Relaxed crystal structures

Li4NiFe3(PO4)4 (Pm), relaxed in r2SCAN+U:
{"group": "Pm", "cell": {"a": 4.685, "b": 5.974, "c": 10.243, "beta": 90.14}, "sites": [["Li", "2c", 0, 0.2497, 0], ["Li", "2c", 0.4979, 0.2517, 0.4948], ["Ni", "1a", 0.5174, 0, 0.2185], ["Fe", "1a", 0.9724, 0, 0.7174], ["Fe", "1b", 0.0289, 0.5, 0.2751], ["Fe", "1b", 0.4713, 0.5, 0.7794], ["P", "1a", 0.0821, 0, 0.399], ["P", "1a", 0.4188, 0, 0.9072], ["P", "1b", 0.5857, 0.5, 0.0907], ["P", "1b", 0.9157, 0.5, 0.5898], ["O", "1a", 0.2039, 0, 0.5386], ["O", "1a", 0.2943, 0, 0.0466], ["O", "1a", 0.7435, 0, 0.9043], ["O", "1a", 0.7568, 0, 0.3943], ["O", "1b", 0.2409, 0.5, 0.5911], ["O", "1b", 0.2606, 0.5, 0.0907], ["O", "1b", 0.7134, 0.5, 0.952], ["O", "1b", 0.7892, 0.5, 0.4508], ["O", "2c", 0.2206, 0.2034, 0.3277], ["O", "2c", 0.2835, 0.204, 0.8352], ["O", "2c", 0.7184, 0.2933, 0.1614], ["O", "2c", 0.7827, 0.295, 0.6612]]}

Mn2Fe3W(PO4)6 (R3), relaxed in r2SCAN+U:
{"group": "R3", "cell": {"a": 8.617, "c": 20.95}, "sites": [["Mn", "3a", 0, 0, -0.0011], ["Mn", "3a", 0, 0, 0.4965], ["Fe", "3a", 0, 0, 0.1414], ["Fe", "3a", 0, 0, 0.3507], ["Fe", "3a", 0, 0, 0.6407], ["W", "3a", 0, 0, 0.8514], ["P", "9b", 0.0043, 0.711, 0.2452], ["P", "9b", 0.0373, 0.3694, 0.4107], ["O", "9b", 0.0056, 0.1958, 0.806], ["O", "9b", 0.0145, 0.8327, 0.9146], ["O", "9b", 0.0224, 0.1862, 0.4197], ["O", "9b", 0.1394, 0.6697, 0.8515], ["O", "9b", 0.14, 0.6739, 0.9726], ["O", "9b", 0.1424, 0.4692, 0.3526], ["O", "9b", 0.1675, 0.6854, 0.2405], ["O", "9b", 0.1672, 0.4815, 0.74]]}

FePO4 (P3121), relaxed in r2SCAN+U:
{"group": "P3_121", "cell": {"a": 5.044, "c": 11.309}, "sites": [["Fe", "3a", 0.457, 0, "1/3"], ["P", "3b", 0.455, 0, "5/6"], ["O", "6c", 0.417, 0.3201, 0.3959], ["O", "6c", 0.4095, 0.2651, 0.8736]]}

Sr2Ca2MnFe3O12 (Pm), relaxed in r2SCAN+U:
{"group": "Pm", "cell": {"a": 7.635, "b": 7.573, "c": 7.625, "beta": 89.95}, "sites": [["Sr", "1a", -0.0105, 0, 0.0018], ["Sr", "1a", 0.4898, 0, 0.0018], ["Sr", "1b", 0, 0.5, 0], ["Sr", "1b", 0.5075, 0.5, 0.5002], ["Ca", "1a", -0.0024, 0, 0.5012], ["Ca", "1a", 0.4961, 0, 0.5014], ["Ca", "1b", 0.0183, 0.5, 0.4989], ["Ca", "1b", 0.4915, 0.5, 0.0006], ["Mn", "2c", 0.2495, 0.2496, 0.2527], ["Fe", "2c", 0.2493, 0.2497, 0.749], ["Fe", "2c", 0.7486, 0.2504, 0.2533], ["Fe", "2c", 0.7485, 0.2504, 0.7488], ["O", "1a", 0.2812, 0, 0.276], ["O", "1a", 0.2714, 0, 0.7275], ["O", "1a", 0.7251, 0, 0.2312], ["O", "1a", 0.7306, 0, 0.773], ["O", "1b", 0.22, 0.5, 0.24], ["O", "1b", 0.231, 0.5, 0.7632], ["O", "1b", 0.7808, 0.5, 0.284], ["O", "1b", 0.7762, 0.5, 0.7165], ["O", "2c", 0.0007, 0.2224, 0.2743], ["O", "2c", 0.2656, 0.2681, 0.5], ["O", "2c", 0.2324, 0.2337, 0.0021], ["O", "2c", 0.4976, 0.2807, 0.2302], ["O", "2c", 0.5013, 0.2741, 0.7709], ["O", "2c", 0.7622, 0.2737, 0.999], ["O", "2c", 0.724, 0.2178, 0.5027], ["O", "2c", 0.9971, 0.2295, 0.7275]]}

SrFeO3 (Pm-3m), relaxed in r2SCAN+U:
{"group": "Pm-3m", "cell": {"a": 3.85}, "sites": [["Sr", "1a", 0, 0, 0], ["Fe", "1b", 0.5, 0.5, 0.5], ["O", "3c", 0, 0.5, 0.5]]}

Sr3FeTiO7 (I4mm), relaxed in r2SCAN+U:
{"group": "I4mm", "cell": {"a": 3.891, "c": 20.156}, "sites": [["Sr", "2a", 0, 0, 0], ["Sr", "2a", 0, 0, 0.179], ["Sr", "2a", 0, 0, 0.3668], ["Fe", "2a", 0, 0, 0.5847], ["Ti", "2a", 0, 0, 0.7791], ["O", "2a", 0, 0, 0.4894], ["O", "2a", 0, 0, 0.68], ["O", "2a", 0, 0, 0.8756], ["O", "4b", 0, 0.5, 0.0857], ["O", "4b", 0, 0.5, 0.2777]]}

SrLaFeSnO6 (Pc), relaxed in r2SCAN+U:
{"group": "Pc", "cell": {"a": 5.644, "b": 5.68, "c": 9.771, "beta": 125.16}, "sites": [["Sr", "2a", 0, 0.2231, 0], ["La", "2a", 0.4846, 0.2874, 0.4993], ["Fe", "2a", 0.2445, 0.2481, 0.7504], ["Sn", "2a", 0.7441, 0.2466, 0.2498], ["O", "2a", 0.0064, 0.4708, 0.7877], ["O", "2a", 0.0783, 0.0371, 0.292], ["O", "2a", 0.4264, 0.4731, 0.2117], ["O", "2a", 0.4906, 0.0421, 0.7078], ["O", "2a", 0.5586, 0.2707, 0.9974], ["O", "2a", 0.9128, 0.236, 0.5016]]}

FeAlO(PO4) (P21/c), relaxed in r2SCAN+U:
{"group": "P2_1/c", "cell": {"a": 7.137, "b": 10.545, "c": 5.499, "beta": 98.01}, "sites": [["Fe", "4e", 0.0179, 0.1445, 0.1064], ["Al", "4e", 0.3578, 0.174, 0.5533], ["P", "4e", 0.2218, 0.5975, 0.9317], ["O", "4e", 0.0878, 0.6801, 0.0596], ["O", "4e", 0.1205, 0.5492, 0.683], ["O", "4e", 0.2689, 0.2221, 0.2554], ["O", "4e", 0.2837, 0.0173, 0.5961], ["O", "4e", 0.3954, 0.6757, 0.8899]]}

Sr3Fe2O7 (I4/mmm), relaxed in r2SCAN+U:
{"group": "I4/mmm", "cell": {"a": 3.847, "c": 20.171}, "sites": [["Sr", "2b", 0, 0, 0.5], ["Sr", "4e", 0, 0, 0.3168], ["Fe", "4e", 0, 0, 0.0969], ["O", "2a", 0, 0, 0], ["O", "4e", 0, 0, 0.193], ["O", "8g", 0, 0.5, 0.0955]]}
